Relaxed structures from a DFT study of an adatom of Ni on free-standing monolayer 1T-ZrS2

They can include metastable forms and reference structures, such as a clean host or a free molecule. Learned potentials proposed many of the starting structures, and made any amorphous part.

A slab (NiS72Zr36, charge +2, net moment 2 μB), relaxed in r2SCAN+rVV10:
109
Lattice="22.0701 0 0 -11.035 19.1132 0 0 0 19" pbc="T T F"
S 1.933 1.116 7.575
S 20.14 1.117 7.572
S 11.037 16.884 7.572
S 7.366 16.996 7.749
S 5.578 1.11 7.789
S 16.491 1.112 7.787
S 0.001 4.238 7.751
S 3.75 4.278 7.789
S 18.32 4.279 7.787
S -1.86 7.432 7.807
S 1.862 7.431 7.808
S -3.697 10.609 7.831
S 0 10.617 7.809
S 3.698 10.608 7.831
S 9.208 13.728 7.786
S 12.865 13.728 7.787
S -5.53 13.787 7.809
S -1.842 13.807 7.81
S 1.842 13.806 7.809
S 5.53 13.787 7.806
S -7.364 16.996 7.752
S -3.669 17.009 7.809
S -0.001 17.013 7.833
S 3.67 17.011 7.807
S 9.207 1.091 7.874
S 12.864 1.089 7.873
S 7.385 4.264 7.898
S 11.034 4.263 7.927
S 14.687 4.266 7.897
S 5.547 7.428 7.873
S 9.209 7.427 7.927
S 12.863 7.426 7.927
S 16.523 7.429 7.873
S 7.377 10.596 7.872
S 11.036 10.587 7.896
S 14.695 10.596 7.873
Zr 0 0 8.618
Zr 3.763 0.037 9.108
Zr 18.308 0.038 9.102
Zr 1.914 3.242 9.106
Zr 20.157 3.243 9.104
Zr 9.187 15.835 9.102
Zr 12.886 15.835 9.104
Zr 0.001 6.391 9.204
Zr -1.836 9.566 9.247
Zr 1.837 9.567 9.245
Zr -3.669 12.742 9.247
Zr 0 12.743 9.249
Zr 3.67 12.742 9.246
Zr -5.502 15.92 9.206
Zr 1.834 15.922 9.244
Zr 5.503 15.92 9.203
Zr 11.035 0.002 9.304
Zr 5.558 3.209 9.312
Zr 16.513 3.209 9.312
Zr -3.69 6.404 9.282
Zr 3.692 6.403 9.285
Zr -5.517 9.557 9.301
Zr 5.518 9.557 9.3
Zr -7.334 12.716 9.283
Zr 7.336 12.716 9.28
Zr 11.036 12.694 9.311
Zr -1.833 15.922 9.25
Zr -3.644 19.109 9.282
Zr 3.645 19.11 9.283
Zr 9.208 3.193 9.361
Zr 12.863 3.193 9.353
Zr 7.369 6.378 9.358
Zr 11.036 6.372 9.39
Zr 14.702 6.378 9.362
Zr 9.196 9.543 9.359
Zr 12.875 9.543 9.358
S 0 2.001 10.506
S -9.304 18.114 10.505
S 9.303 18.115 10.504
S 3.618 2.09 10.613
S 18.453 2.09 10.609
S -1.819 5.248 10.636
S 1.819 5.248 10.637
S -7.401 14.914 10.637
S 7.402 14.915 10.634
S 11.035 14.937 10.61
S -5.58 18.067 10.638
S 5.583 18.067 10.634
S -3.656 8.494 10.72
S 0.001 8.469 10.675
S 3.657 8.495 10.72
S -5.508 11.7 10.721
S -1.837 11.682 10.69
S 1.839 11.682 10.689
S 5.509 11.701 10.719
S -3.701 14.88 10.677
S 0.002 14.865 10.69
S 3.702 14.88 10.674
S -1.852 18.035 10.722
S 1.852 18.034 10.72
S 7.333 2.103 10.754
S 11.037 2.102 10.781
S 14.737 2.103 10.752
S 5.488 5.301 10.753
S 9.184 5.304 10.81
S 12.886 5.302 10.81
S 16.585 5.301 10.753
S 7.336 8.507 10.78
S 11.036 8.509 10.81
S 14.734 8.508 10.781
S 9.189 11.713 10.751
S 12.882 11.712 10.752
Ni -0.001 0.001 11.428

A slab (NiS72Zr36, charge +2, net moment 2 μB), relaxed in r2SCAN+rVV10:
109
Lattice="22.0701 0 0 -11.035 19.1132 0 0 0 19" pbc="T T F"
S 1.88 1.075 7.732
S 20.192 1.075 7.732
S 9.206 13.763 7.731
S 12.866 13.763 7.731
S -7.325 17.018 7.732
S 7.326 17.018 7.732
S 11.036 16.99 7.686
S 5.561 1.087 7.825
S 16.51 1.087 7.824
S 0.001 4.25 7.779
S 3.715 4.244 7.826
S 18.357 4.244 7.826
S -1.849 7.428 7.796
S 1.851 7.428 7.797
S 5.545 7.418 7.84
S 16.527 7.418 7.839
S -3.687 10.612 7.796
S 0.001 10.619 7.792
S 3.689 10.611 7.797
S 7.378 10.589 7.826
S 11.036 10.569 7.824
S 14.693 10.589 7.824
S -5.514 13.803 7.777
S -1.837 13.816 7.796
S 1.839 13.816 7.796
S 5.516 13.803 7.778
S -3.662 17.023 7.825
S 0.001 17.021 7.839
S 3.664 17.023 7.825
S 9.2 1.081 7.894
S 12.872 1.081 7.894
S 7.375 4.241 7.894
S 11.036 4.248 7.927
S 14.697 4.241 7.894
S 9.211 7.421 7.894
S 12.861 7.421 7.894
Zr 0 0.068 9.02
Zr -9.136 15.894 9.02
Zr 9.137 15.894 9.02
Zr 3.773 0.054 9.164
Zr 18.299 0.054 9.164
Zr -1.842 3.221 9.219
Zr 1.844 3.22 9.219
Zr -3.675 6.385 9.249
Zr 0.001 6.385 9.221
Zr -5.504 9.553 9.248
Zr -1.834 9.559 9.232
Zr 1.836 9.559 9.232
Zr 5.506 9.552 9.25
Zr 11.036 12.634 9.163
Zr -7.328 12.721 9.218
Zr -3.665 12.735 9.22
Zr 0.001 12.737 9.232
Zr 3.667 12.735 9.221
Zr 7.329 12.722 9.218
Zr -5.485 15.914 9.218
Zr -1.828 15.919 9.248
Zr 1.83 15.919 9.248
Zr 5.486 15.914 9.219
Zr 11.036 0.004 9.321
Zr 5.532 3.222 9.33
Zr 16.54 3.222 9.33
Zr 3.676 6.384 9.25
Zr 7.361 6.369 9.32
Zr 14.711 6.369 9.321
Zr 9.172 9.527 9.329
Zr 12.899 9.526 9.329
Zr -3.639 19.108 9.33
Zr 3.641 19.108 9.33
Zr 9.203 3.189 9.369
Zr 12.869 3.189 9.368
Zr 11.036 6.364 9.369
S 0.001 2.062 10.601
S -7.409 14.897 10.6
S 7.411 14.897 10.6
S 11.036 14.907 10.645
S -9.231 18.031 10.645
S 9.232 18.031 10.645
S 3.645 2.083 10.673
S 18.427 2.083 10.673
S -1.825 5.295 10.673
S 1.826 5.295 10.674
S 5.491 5.32 10.744
S 16.581 5.321 10.743
S -3.668 8.501 10.686
S 0.001 8.491 10.669
S 3.669 8.501 10.688
S 7.335 8.513 10.744
S 14.738 8.514 10.743
S -5.522 11.699 10.672
S -1.842 11.683 10.669
S 1.844 11.683 10.669
S 5.524 11.7 10.673
S 9.215 11.731 10.672
S 12.857 11.731 10.672
S -3.696 14.862 10.672
S 0.001 14.855 10.686
S 3.698 14.862 10.673
S -5.569 18.042 10.673
S -1.843 18.022 10.743
S 1.845 18.022 10.743
S 5.571 18.042 10.673
S 7.336 2.111 10.768
S 11.036 2.106 10.792
S 14.736 2.112 10.768
S 9.181 5.319 10.792
S 12.891 5.319 10.792
S 11.036 8.52 10.768
Ni 11.036 16.989 11.314

A slab (NiS72Zr36), relaxed in r2SCAN+rVV10:
109
Lattice="22.0701 0 0 -11.035 19.1132 0 0 0 19" pbc="T T F"
S 1.855 1.071 7.936
S 20.212 1.069 7.943
S 9.195 13.784 7.946
S 12.873 13.783 7.94
S -7.339 16.998 7.936
S 7.338 16.999 7.95
S 11.034 16.989 7.86
S 5.508 1.055 7.966
S 9.197 1.059 7.965
S 12.88 1.058 7.972
S 16.562 1.055 7.981
S 7.356 4.246 7.961
S 11.038 4.246 7.963
S 14.717 4.244 7.968
S 18.39 4.249 7.967
S -0.002 4.251 7.962
S 3.68 4.251 7.96
S -1.839 7.435 7.972
S 1.84 7.437 7.972
S 5.516 7.437 7.967
S 9.197 7.437 7.963
S 12.876 7.436 7.964
S 16.555 7.434 7.967
S -3.676 10.617 7.972
S 0.002 10.62 7.98
S 3.678 10.62 7.979
S 7.354 10.621 7.97
S 11.035 10.632 7.973
S 14.716 10.617 7.964
S -5.513 13.802 7.963
S -1.834 13.803 7.975
S 1.84 13.805 7.982
S 5.515 13.804 7.978
S -3.673 16.988 7.964
S 0.004 16.987 7.974
S 3.678 16.989 7.979
Zr 0.001 0.005 9.331
Zr -9.191 15.925 9.327
Zr 9.192 15.924 9.331
Zr 7.352 -0.001 9.402
Zr 11.036 0.001 9.41
Zr 14.72 -0.001 9.419
Zr -1.839 3.188 9.402
Zr 1.841 3.186 9.394
Zr 5.514 3.181 9.402
Zr 9.195 3.185 9.4
Zr 12.877 3.185 9.406
Zr 16.558 3.181 9.412
Zr -3.68 6.37 9.409
Zr 0.001 6.371 9.407
Zr 3.68 6.37 9.408
Zr 7.358 6.371 9.4
Zr 11.036 6.372 9.4
Zr 14.713 6.371 9.404
Zr -5.519 9.555 9.409
Zr -1.839 9.556 9.416
Zr 1.84 9.557 9.419
Zr 5.519 9.554 9.414
Zr 9.199 9.563 9.406
Zr 12.872 9.562 9.405
Zr -7.354 12.74 9.401
Zr -3.677 12.742 9.407
Zr 0.001 12.742 9.421
Zr 3.679 12.743 9.417
Zr 7.356 12.739 9.415
Zr 11.037 12.764 9.407
Zr -5.514 15.926 9.4
Zr -1.838 15.93 9.412
Zr 1.839 15.93 9.422
Zr 5.516 15.928 9.418
Zr -7.372 19.102 9.397
Zr 7.376 19.104 9.41
S 0.003 2.099 10.82
S 3.674 2.124 10.836
S 7.355 2.123 10.841
S 11.034 2.126 10.845
S 18.399 2.126 10.848
S -1.837 5.305 10.847
S 1.839 5.303 10.843
S 5.52 5.308 10.842
S 9.196 5.309 10.839
S 12.874 5.311 10.843
S 16.552 5.311 10.848
S 7.359 8.491 10.846
S 11.036 8.496 10.844
S 14.713 8.494 10.845
S -5.52 11.683 10.846
S 9.196 11.681 10.847
S 12.879 11.683 10.843
S -7.378 14.879 10.82
S -3.684 14.867 10.847
S 7.385 14.881 10.832
S -5.52 18.048 10.838
S -1.841 18.053 10.847
S 14.715 2.126 10.853
S -3.68 8.494 10.852
S 0 8.491 10.855
S 3.681 8.492 10.854
S -1.843 11.681 10.856
S 1.841 11.68 10.86
S 5.522 11.681 10.856
S -0.002 14.867 10.859
S 3.683 14.867 10.86
S 11.039 14.853 10.864
S 5.522 18.049 10.855
S -9.181 18.057 10.857
S 1.837 18.054 10.856
S 9.187 18.059 10.865
Ni 11.037 16.99 11.14

A slab (NiS72Zr36, charge +1, net moment 1 μB), relaxed in r2SCAN+rVV10:
109
Lattice="22.0701 0 0 -11.035 19.1132 0 0 0 19" pbc="T T F"
S 1.859 1.069 7.847
S 9.2 13.785 7.846
S 11.04 16.988 7.811
S 5.533 1.068 7.894
S 9.2 1.065 7.921
S 12.883 1.066 7.931
S 16.552 1.063 7.913
S 20.214 1.068 7.859
S -0.002 4.248 7.875
S 3.693 4.247 7.883
S 7.369 4.242 7.911
S 11.044 4.244 7.933
S 14.716 4.239 7.931
S 18.378 4.243 7.904
S -1.846 7.433 7.884
S 1.842 7.433 7.875
S 5.528 7.428 7.886
S 9.208 7.427 7.911
S 12.875 7.43 7.922
S 16.544 7.428 7.906
S -3.685 10.619 7.89
S -0.003 10.621 7.881
S 3.68 10.617 7.875
S 7.365 10.608 7.883
S 11.039 10.605 7.895
S 14.706 10.612 7.903
S -5.521 13.807 7.888
S -1.842 13.81 7.889
S 1.836 13.812 7.884
S 5.517 13.806 7.874
S 12.87 13.789 7.864
S -7.345 17.002 7.863
S -3.676 17 7.902
S 0.001 17.001 7.906
S 3.676 17.005 7.904
S 7.344 17.002 7.858
Zr 0.004 0.041 9.208
Zr -9.178 15.918 9.227
Zr 9.162 15.903 9.207
Zr 3.72 0.021 9.288
Zr 18.357 0.021 9.303
Zr -1.837 3.207 9.322
Zr 1.848 3.206 9.312
Zr -3.676 6.379 9.333
Zr 0.003 6.38 9.311
Zr 3.681 6.378 9.316
Zr 7.361 6.37 9.34
Zr -5.513 9.556 9.335
Zr -1.837 9.559 9.323
Zr 1.837 9.559 9.315
Zr 5.513 9.551 9.317
Zr -7.345 12.734 9.329
Zr -3.674 12.74 9.325
Zr -0.001 12.74 9.323
Zr 3.672 12.737 9.309
Zr 7.342 12.724 9.312
Zr 11.037 12.698 9.289
Zr -5.504 15.922 9.329
Zr -1.835 15.926 9.334
Zr 1.834 15.923 9.333
Zr 5.5 15.917 9.32
Zr 7.375 0 9.362
Zr 11.037 0.003 9.36
Zr 5.524 3.201 9.351
Zr 9.2 3.189 9.368
Zr 12.874 3.187 9.382
Zr 16.551 3.202 9.378
Zr 11.035 6.368 9.368
Zr 14.713 6.37 9.361
Zr 9.186 9.545 9.351
Zr 12.883 9.543 9.364
Zr 3.664 19.108 9.378
S 0.008 2.09 10.727
S -7.391 14.887 10.74
S 7.391 14.878 10.726
S 3.67 2.121 10.753
S 7.349 2.123 10.794
S 11.034 2.118 10.809
S 14.725 2.118 10.811
S 18.415 2.103 10.772
S -1.828 5.305 10.764
S 1.838 5.306 10.755
S 5.51 5.317 10.776
S 9.189 5.314 10.8
S 12.879 5.314 10.81
S 16.566 5.316 10.798
S -3.673 8.498 10.772
S 0.003 8.493 10.757
S 3.677 8.497 10.757
S 7.346 8.499 10.776
S 11.032 8.503 10.795
S 14.721 8.502 10.794
S -5.521 11.689 10.771
S -1.839 11.681 10.765
S 1.843 11.68 10.757
S 5.52 11.685 10.754
S 9.195 11.691 10.753
S 12.861 11.702 10.767
S 11.011 14.833 10.795
S -3.686 14.866 10.771
S 0.001 14.861 10.771
S 3.689 14.859 10.763
S -1.841 18.043 10.793
S 1.841 18.038 10.798
S 5.547 18.042 10.771
S 9.217 18.039 10.772
S -9.175 18.09 10.796
S -5.541 18.054 10.766
Ni 11.083 16.965 11.189

A slab (NiS72Zr36, charge +1, net moment 1 μB), relaxed in r2SCAN+rVV10:
109
Lattice="22.0701 0 0 -11.035 19.1132 0 0 0 19" pbc="T T F"
S 1.923 1.105 7.671
S 20.145 1.113 7.702
S 11.042 16.899 7.664
S 5.556 1.085 7.843
S -0.01 4.252 7.789
S 3.736 4.269 7.808
S -1.865 7.439 7.839
S 1.849 7.439 7.807
S -0.012 10.625 7.828
S 3.69 10.614 7.821
S 9.207 13.743 7.8
S -1.85 13.813 7.85
S 1.83 13.814 7.829
S 5.516 13.794 7.808
S 12.876 13.759 7.836
S -7.359 16.995 7.83
S 3.662 17.012 7.842
S 7.348 17 7.789
S 9.208 1.079 7.906
S 12.868 1.083 7.914
S 16.519 1.091 7.865
S 7.389 4.25 7.899
S 11.047 4.251 7.947
S 14.706 4.252 7.94
S 18.35 4.263 7.864
S 5.551 7.43 7.854
S 9.221 7.418 7.917
S 12.876 7.418 7.944
S 16.53 7.428 7.91
S -3.699 10.615 7.867
S 7.376 10.591 7.853
S 11.047 10.587 7.893
S 14.706 10.601 7.9
S -5.527 13.798 7.859
S -3.676 17.003 7.863
S -0.007 17.012 7.871
Zr 0.003 -0.002 8.797
Zr 3.725 0.024 9.218
Zr 18.349 -0.001 9.224
Zr -1.859 3.224 9.226
Zr 1.874 3.229 9.169
Zr 0.006 6.396 9.235
Zr 1.84 9.567 9.247
Zr 5.501 15.912 9.237
Zr 9.18 15.871 9.161
Zr 12.877 15.875 9.208
Zr 7.377 0.002 9.32
Zr 11.037 0.001 9.346
Zr 5.539 3.203 9.312
Zr -3.68 6.387 9.318
Zr 3.689 6.391 9.263
Zr 7.365 6.376 9.336
Zr 9.196 9.546 9.338
Zr -5.516 9.555 9.341
Zr -1.839 9.565 9.281
Zr 5.519 9.556 9.285
Zr -7.347 12.724 9.316
Zr -3.675 12.742 9.293
Zr -0.002 12.744 9.274
Zr 3.671 12.738 9.252
Zr 7.344 12.722 9.259
Zr 11.032 12.712 9.304
Zr -5.509 15.922 9.28
Zr -1.837 15.927 9.299
Zr 1.833 15.924 9.281
Zr 3.663 19.109 9.324
Zr 9.205 3.191 9.373
Zr 12.874 3.188 9.389
Zr 16.543 3.192 9.36
Zr 11.039 6.369 9.396
Zr 14.713 6.371 9.389
Zr 12.876 9.546 9.363
S 0.047 2.12 10.624
S 9.233 18.013 10.619
S -9.284 18.096 10.617
S 3.634 2.117 10.669
S 18.455 2.089 10.702
S -1.807 5.293 10.698
S 1.838 5.297 10.66
S 5.493 5.315 10.743
S 0.012 8.488 10.697
S 3.665 8.5 10.706
S -1.832 11.683 10.725
S 1.843 11.679 10.7
S 5.51 11.691 10.707
S 9.182 11.701 10.739
S -7.389 14.894 10.706
S -3.691 14.873 10.733
S 0.003 14.859 10.726
S 3.693 14.862 10.699
S 7.373 14.875 10.656
S 11.019 14.907 10.662
S 5.552 18.034 10.7
S -5.558 18.064 10.71
S 7.334 2.117 10.773
S 11.033 2.108 10.81
S 14.735 2.101 10.797
S 9.179 5.311 10.81
S 12.882 5.306 10.833
S 16.585 5.305 10.795
S -3.654 8.501 10.756
S 7.338 8.506 10.761
S 11.028 8.51 10.807
S 14.726 8.508 10.805
S -5.511 11.697 10.759
S 12.868 11.703 10.766
S -1.85 18.039 10.764
S 1.848 18.028 10.76
Ni 22.004 0.041 11.336

A slab (NiS72Zr36, charge +2, net moment 2 μB), relaxed in HSE06:
109
Lattice="22.0655 0 0 -11.0328 19.1093 0 0 0 19" pbc="T T F"
S 11.032 16.986 7.568
S 1.904 1.075 7.656
S 20.16 1.075 7.658
S 0 4.25 7.708
S -1.852 7.426 7.733
S 1.852 7.426 7.733
S -3.689 10.607 7.733
S 0 10.616 7.728
S 3.689 10.607 7.734
S 9.215 13.737 7.66
S 12.85 13.736 7.659
S -5.514 13.799 7.709
S -1.836 13.815 7.734
S 1.836 13.815 7.734
S 5.513 13.799 7.71
S -7.31 17.035 7.657
S 7.31 17.035 7.659
S 5.57 1.092 7.776
S 16.496 1.092 7.777
S 3.722 4.244 7.766
S 7.378 4.24 7.85
S 14.688 4.24 7.85
S 18.343 4.243 7.767
S 5.547 7.413 7.785
S 9.21 7.415 7.85
S 12.855 7.415 7.85
S 16.518 7.413 7.785
S 7.38 10.579 7.768
S 11.033 10.555 7.778
S 14.685 10.579 7.767
S -3.657 17.025 7.767
S 0 17.021 7.786
S 3.657 17.025 7.768
S 9.2 1.084 7.85
S 12.865 1.083 7.85
S 11.033 4.246 7.887
Zr 0 0.072 8.89
Zr -9.131 15.888 8.891
Zr 9.131 15.888 8.892
Zr 3.786 0.063 9.106
Zr 18.278 0.062 9.109
Zr -1.844 3.221 9.141
Zr 1.843 3.22 9.14
Zr 0 6.384 9.147
Zr 11.033 12.613 9.111
Zr -7.326 12.717 9.142
Zr -3.665 12.732 9.147
Zr 3.665 12.732 9.147
Zr 7.326 12.717 9.143
Zr -5.483 15.91 9.141
Zr 5.483 15.91 9.143
Zr -3.676 6.383 9.182
Zr 3.675 6.383 9.182
Zr -5.504 9.549 9.182
Zr 5.503 9.549 9.183
Zr -1.835 9.557 9.16
Zr 1.834 9.557 9.161
Zr 0 12.734 9.162
Zr -1.828 15.915 9.183
Zr 1.828 15.915 9.184
Zr 11.032 0.003 9.268
Zr 5.534 3.224 9.274
Zr 9.201 3.188 9.323
Zr 12.864 3.189 9.323
Zr 16.531 3.224 9.274
Zr 7.358 6.367 9.267
Zr 11.032 6.361 9.322
Zr 14.707 6.367 9.267
Zr 9.168 9.519 9.274
Zr 12.897 9.519 9.275
Zr -3.634 19.104 9.274
Zr 3.633 19.104 9.275
S 0 2.048 10.494
S -7.42 14.9 10.495
S 7.42 14.9 10.496
S 11.033 14.946 10.522
S -9.264 18.007 10.52
S 9.265 18.007 10.522
S 3.638 2.086 10.601
S 18.427 2.087 10.602
S -1.823 5.29 10.593
S 1.822 5.29 10.593
S -3.666 8.5 10.612
S 0 8.487 10.59
S 3.665 8.499 10.612
S -5.523 11.7 10.593
S -1.844 11.68 10.59
S 1.843 11.68 10.591
S 5.523 11.7 10.594
S 9.205 11.729 10.604
S 12.86 11.729 10.603
S 0 14.848 10.613
S -3.701 14.857 10.593
S 3.7 14.857 10.594
S -5.568 18.032 10.601
S 5.567 18.032 10.603
S 7.332 2.109 10.71
S 11.032 2.102 10.737
S 14.733 2.11 10.71
S 5.484 5.322 10.679
S 9.175 5.318 10.737
S 12.89 5.318 10.737
S 16.581 5.322 10.679
S 7.327 8.513 10.679
S 11.032 8.519 10.71
S 14.739 8.513 10.679
S -1.843 18.013 10.679
S 1.842 18.013 10.68
Ni 11.034 16.987 11.432

A slab (NiS72Zr36, charge +2, net moment 2 μB), relaxed in HSE06:
109
Lattice="22.0655 0 0 -11.0328 19.1093 0 0 0 19" pbc="T T F"
S 1.937 1.119 7.533
S 20.128 1.119 7.534
S 11.032 16.873 7.533
S -0.001 4.233 7.718
S -7.367 16.993 7.717
S 7.366 16.994 7.72
S 5.583 1.114 7.752
S 9.207 1.095 7.841
S 12.861 1.095 7.844
S 16.483 1.115 7.756
S 3.756 4.278 7.752
S 18.309 4.279 7.756
S -1.863 7.428 7.775
S 1.862 7.428 7.772
S 5.552 7.425 7.84
S 16.515 7.425 7.845
S -3.699 10.603 7.798
S -0.001 10.613 7.773
S 3.699 10.604 7.795
S 7.379 10.59 7.841
S 14.688 10.589 7.844
S 9.207 13.718 7.754
S 12.86 13.717 7.753
S -5.53 13.782 7.773
S -1.842 13.803 7.773
S 1.842 13.804 7.773
S 5.531 13.784 7.773
S -3.668 17.008 7.772
S 0.001 17.012 7.797
S 3.67 17.009 7.775
S 7.388 4.265 7.868
S 11.034 4.264 7.903
S 14.679 4.266 7.872
S 9.21 7.423 7.902
S 12.858 7.423 7.904
S 11.034 10.579 7.87
Zr 0 0.001 8.565
Zr 3.769 0.043 9.058
Zr 18.297 0.043 9.062
Zr 1.922 3.242 9.059
Zr 20.144 3.243 9.06
Zr 9.186 15.824 9.061
Zr 12.88 15.824 9.058
Zr -3.692 6.404 9.244
Zr 0 6.385 9.162
Zr 3.692 6.403 9.24
Zr -1.835 9.563 9.204
Zr 1.836 9.563 9.202
Zr -7.332 12.71 9.242
Zr -3.669 12.739 9.204
Zr 0 12.74 9.205
Zr 3.67 12.739 9.203
Zr 7.334 12.71 9.242
Zr -5.502 15.917 9.161
Zr -1.833 15.918 9.203
Zr 1.834 15.919 9.203
Zr 5.503 15.917 9.163
Zr -3.641 19.105 9.239
Zr 3.641 19.105 9.245
Zr 11.033 0.002 9.261
Zr 5.564 3.212 9.273
Zr 9.209 3.193 9.326
Zr 12.858 3.193 9.328
Zr 16.502 3.212 9.277
Zr 7.369 6.378 9.324
Zr 14.697 6.378 9.33
Zr 9.194 9.539 9.325
Zr 12.872 9.539 9.328
Zr -5.517 9.554 9.263
Zr 5.518 9.554 9.258
Zr 11.033 12.685 9.275
Zr 11.033 6.37 9.363
S 0.001 1.987 10.435
S -9.313 18.117 10.434
S 9.311 18.116 10.437
S 3.619 2.09 10.562
S 18.448 2.09 10.566
S -1.82 5.245 10.587
S 1.822 5.246 10.585
S 0.001 8.465 10.624
S -1.837 11.679 10.638
S 1.838 11.678 10.636
S -7.4 14.91 10.585
S -3.702 14.878 10.623
S 0 14.862 10.637
S 3.702 14.877 10.624
S 7.401 14.909 10.587
S 11.034 14.932 10.564
S -5.578 18.064 10.584
S 5.58 18.064 10.588
S 7.332 2.1 10.707
S 11.032 2.098 10.74
S 14.734 2.101 10.712
S 5.485 5.3 10.707
S 16.581 5.299 10.712
S -3.655 8.492 10.674
S 3.656 8.492 10.67
S 7.333 8.506 10.738
S 14.733 8.507 10.742
S -5.506 11.698 10.673
S 5.507 11.697 10.671
S 9.186 11.709 10.709
S 12.88 11.71 10.71
S -1.851 18.03 10.671
S 1.85 18.029 10.673
S 9.182 5.301 10.772
S 12.883 5.301 10.775
S 11.033 8.507 10.773
Ni -0.001 0 11.467

A slab (NiS72Zr36, charge +1, net moment 1 μB), relaxed in HSE06:
109
Lattice="22.0655 0 0 -11.0328 19.1093 0 0 0 19" pbc="T T F"
S 1.846 1.061 7.758
S 5.531 1.065 7.778
S 9.197 1.062 7.799
S 12.88 1.063 7.809
S 16.548 1.063 7.799
S 20.219 1.06 7.772
S -0.002 4.244 7.771
S 3.687 4.243 7.772
S 7.364 4.241 7.788
S 11.04 4.243 7.806
S 14.714 4.239 7.809
S 18.378 4.241 7.793
S -1.844 7.432 7.775
S 1.838 7.431 7.764
S 5.524 7.428 7.768
S 9.204 7.427 7.788
S 12.873 7.43 7.8
S 16.544 7.429 7.791
S -3.683 10.619 7.782
S -0.004 10.619 7.772
S 3.678 10.617 7.764
S 7.363 10.61 7.772
S 11.038 10.602 7.778
S 14.705 10.615 7.794
S -5.523 13.805 7.79
S -1.844 13.804 7.782
S 1.836 13.806 7.774
S 5.518 13.805 7.771
S 9.198 13.795 7.757
S 12.872 13.805 7.78
S -7.358 16.984 7.78
S -3.679 16.991 7.793
S 0 16.992 7.79
S 3.677 16.998 7.793
S 7.352 16.994 7.771
S 11.04 16.983 7.773
Zr 0.003 0.044 9.145
Zr 9.158 15.899 9.143
Zr 3.728 0.025 9.167
Zr 11.034 0.002 9.23
Zr 18.341 0.027 9.191
Zr -1.84 3.207 9.212
Zr 1.848 3.206 9.201
Zr 5.525 3.203 9.228
Zr 9.199 3.187 9.236
Zr 12.87 3.186 9.249
Zr -3.676 6.379 9.213
Zr 0.002 6.378 9.197
Zr 3.679 6.378 9.194
Zr 7.359 6.367 9.209
Zr 11.033 6.365 9.236
Zr 14.709 6.368 9.231
Zr 5.51 9.55 9.194
Zr 9.182 9.538 9.227
Zr 12.885 9.537 9.24
Zr -5.51 9.554 9.216
Zr -1.837 9.557 9.208
Zr 1.836 9.557 9.197
Zr -7.345 12.73 9.223
Zr -3.674 12.738 9.215
Zr -0.001 12.737 9.208
Zr 3.671 12.734 9.196
Zr 7.341 12.721 9.201
Zr 11.037 12.682 9.167
Zr -9.177 15.914 9.183
Zr -5.503 15.921 9.224
Zr -1.835 15.92 9.216
Zr 1.832 15.919 9.212
Zr 5.498 15.914 9.212
Zr -3.656 19.107 9.24
Zr 16.544 3.204 9.254
Zr 3.659 19.104 9.254
S 0.007 2.108 10.626
S 3.677 2.12 10.629
S -1.83 5.308 10.643
S 1.84 5.309 10.632
S 5.512 5.317 10.644
S -3.673 8.495 10.647
S 0.004 8.492 10.635
S 3.677 8.493 10.629
S 7.345 8.494 10.644
S -1.838 11.678 10.644
S 1.842 11.676 10.634
S 5.517 11.677 10.632
S 9.197 11.681 10.629
S 12.857 11.687 10.644
S -7.374 14.874 10.649
S 0.001 14.858 10.647
S 3.682 14.856 10.642
S 7.372 14.865 10.625
S -5.531 18.056 10.644
S 7.351 2.125 10.66
S 11.031 2.119 10.671
S 14.715 2.12 10.677
S 18.402 2.109 10.65
S 9.187 5.312 10.66
S 12.875 5.312 10.671
S 16.558 5.316 10.667
S 11.029 8.496 10.66
S 14.717 8.495 10.664
S -5.518 11.681 10.653
S 11.006 14.808 10.687
S -3.68 14.863 10.653
S -1.837 18.041 10.663
S 1.837 18.036 10.666
S 5.535 18.043 10.65
S 9.196 18.046 10.673
S -9.158 18.098 10.687
Ni 11.082 16.959 11.243
